Trigonal Ta4GaTe3SeS4 from first principles

This crystal was built from Ta4GaTe4S4 (F-43m; itself a constructed crystal) by replacing 25% of the Te by Se in an ordered pattern.

r2SCAN: meta-GGA DFT (our DFT code), gave the structure
HSE06: hybrid DFT (our DFT code), relaxed for itself
PBEsol: plane-wave DFT (our DFT code), relaxed for itself
PET-MAD-S 1.6: machine-learned potential, relaxed for itself

Computing times, on virtual CPUs of a shared AMD EPYC server
Method | k-points | One run
r2SCAN (our DFT code) | 5×5×5 | 1.9 min on 1 CPU
r2SCAN (VASP) | 5×5×5 | not given
PBEsol (our DFT code) | 5×5×5 | 57 s on 1 CPU
r2SCAN+SOC (our DFT code) | 5×5×5 | 2.8 min on 2 CPUs
HSE06 (our DFT code) | 5×5×5 | 69 s on 8 CPUs
PET-MAD-S 1.6 | n/a | under 1 s on 1 CPU
One run is the wall time to compute the 13-atom cell from scratch, at fixed geometry with those k-points, plus any analysis of its bands, orbitals and charges, which differs between methods.

The formation energy's elemental references include the S8 molecule. HSE06 tends to make a metal's bands too wide and its moments too large, so a GGA is often nearer to measurement. The density of states is a broadened average over interpolated bands, and can be 20% or more from the value at the Fermi level itself.

The crystal is trigonal (R3m). Its primitive cell in fractional coordinates:
a, b, c = 7.624, 7.58, 7.624 Å; α, β, γ = 59.81°, 60°, 59.81°
S 0.3811 0.8568 0.3811
S 0.3731 0.3763 0.8775
S 0.3731 0.3763 0.3731
S 0.8775 0.3763 0.3731
Ga 0.9922 0.0235 0.9922
Se 0.8624 0.4129 0.8624
Te 0.8643 0.8674 0.4039
Te 0.8643 0.8674 0.8643
Te 0.4039 0.8674 0.8643
Ta 0.5952 0.2145 0.5952
Ta 0.6038 0.5871 0.2052
Ta 0.6038 0.5871 0.6038
Ta 0.2052 0.5871 0.6038

At 0 K, PBEsol finds it unstable, with imaginary vibration at the zone centre (down to 100i cm⁻¹).

Property | r2SCAN | HSE06 | PBEsol | PET-MAD-S 1.6
Formation energy (eV/atom) | −0.872 | −0.871 | −0.774 | −0.878
Volume per atom (Å³) | 23.89 | 23.71 | 23.19 | 24.10
Bulk modulus (GPa) | n/a | n/a | n/a | 54
Density of states within 0.4 eV of E_F (states/eV per atom) | 0.45 | 0.40 | 0.47 | n/a

It has no band gap in r2SCAN, and the states at the Fermi level are mainly Ta d. It has none in HSE06 either.